Relaxed structures: In0.3125Ga0.6875As/In0.3125Ga0.6875As0.1875P0.8125 on In0.25Ga0.75As(001)

Each layer is strained to the substrate's lattice, and an alloy is one quasirandom cell.

Bulk In0.3125Ga0.6875As0.1875P0.8125, strained in its (001) plane (3 As, 11 Ga, 5 In and 13 P atoms), relaxed in r2SCAN+rVV10:
32
Lattice="8.1459 0 0 0 8.1459 0 0 0 10.9544" pbc="T T T"
Ga 0.042 4.105 0.649
In 4.026 4.064 0.687
In 0.012 8.114 0.695
In 4.061 8.144 0.735
P 1.933 4.066 2.15
As 6.209 4.177 2.088
P 2.025 0.01 2.238
P 6.118 8.043 2.181
Ga 2.006 2.042 3.514
In 6.124 2.021 3.546
Ga 2.014 6.106 3.488
Ga 6.124 6.133 3.535
P -0.001 6.123 4.821
P 4.069 6.107 4.796
P 0.105 2.028 4.923
P 3.96 2.039 4.899
Ga 0.048 4.1 6.118
Ga 4.023 4.106 6.124
Ga 0.014 8.122 6.162
Ga 4.059 8.113 6.169
P 2.028 4.171 7.418
P 2.017 8.047 7.44
P 6.136 0.007 7.49
As 6.117 4.063 7.462
In 2.022 2.043 8.819
Ga 1.976 6.101 8.771
Ga 6.174 6.133 8.812
Ga 6.137 2.01 8.862
As 4.051 6.121 10.071
P 4.167 2.015 10.179
P 0.03 6.03 10.16
P 8.068 2.119 10.269

A superlattice of the two layers (28 As, 30 Ga, 18 In and 20 P atoms), relaxed in r2SCAN:
96
Lattice="8.1459 0 0 0 8.1459 0 0 0 33.8888" pbc="T T T"
In 3.995 8.119 0.734
In 0.048 4.115 0.802
Ga 4.005 4.114 0.765
In 0.072 8.105 0.795
As 5.998 4.164 2.184
As 6.091 8.058 2.251
As 2.129 4.095 2.363
As 2.052 8.139 2.455
In 6.088 2.055 3.703
Ga 6.08 6.096 3.673
Ga 2.057 2.062 3.771
Ga 2.055 6.096 3.786
As 4.107 6.108 5.13
As 8.104 6.095 5.095
As 0.073 2.048 5.203
As 3.998 2.039 5.236
Ga 4.082 4.105 6.543
Ga 8.132 4.104 6.537
Ga 4.081 8.114 6.542
Ga 8.133 8.112 6.536
As 6.104 4.073 7.941
As 2.037 4.173 7.872
As 2.046 8.043 7.887
As 6.091 0.003 7.958
Ga 2.057 6.097 9.337
Ga 6.088 6.098 9.342
In 2.061 2.044 9.357
Ga 6.085 2.051 9.352
As 0.01 6.108 10.656
As 8.043 2.029 10.772
As 4.061 6.036 10.764
As 4.174 2.118 10.88
In 0.004 4.107 12.295
Ga 4.081 4.112 12.294
In 8.142 8.102 12.303
In 4.088 8.113 12.353
As 2.133 4.065 13.798
As 6.022 4.187 13.77
As 2.016 0.013 13.923
As 6.142 8.033 13.925
Ga 2.043 6.079 15.219
Ga 2.042 2.071 15.268
In 6.126 2.086 15.297
Ga 6.119 6.057 15.32
As 4.042 6.104 16.609
As 3.971 2.027 16.724
As 0.052 5.992 16.666
As 0.121 2.151 16.781
Ga 0.111 4.11 18.239
In 3.983 4.106 18.238
In 0.05 8.107 18.206
In 4.028 8.098 18.257
As 6.209 4.167 19.582
P 6.122 8.046 19.656
P 1.949 4.09 19.753
P 2.026 8.134 19.792
Ga 2.018 2.033 21.048
In 6.118 2.013 21.041
Ga 6.128 6.134 21.024
Ga 2.015 6.115 21.059
P 4.088 6.111 22.313
P 8.129 6.124 22.338
P 0.096 2.025 22.421
P 3.972 2.035 22.415
Ga 0.039 4.095 23.615
Ga 4.032 4.106 23.63
Ga 0.005 8.125 23.657
Ga 4.069 8.113 23.673
P 2.024 4.17 24.904
P 2.015 8.047 24.918
P 6.138 0.008 24.981
As 6.121 4.06 24.962
Ga 1.971 6.106 26.245
In 2.017 2.037 26.297
Ga 6.138 2.002 26.342
Ga 6.178 6.139 26.291
As 4.052 6.127 27.529
P 4.168 2.007 27.639
P 0.027 6.044 27.633
P 8.062 2.103 27.744
Ga 0.034 4.103 29.036
In 4.034 4.063 29.074
In 0.005 8.113 29.149
In 4.063 8.142 29.146
P 1.929 4.063 30.494
As 6.21 4.18 30.474
P 6.094 8.041 30.625
P 2.046 0.018 30.658
Ga 2.024 6.069 31.835
Ga 2.014 2.086 31.889
Ga 6.105 6.107 31.949
In 6.108 2.045 31.951
P 0.034 6.107 33.146
P 4.021 5.997 33.187
P 0.116 2.04 33.273
P 3.94 2.161 33.295
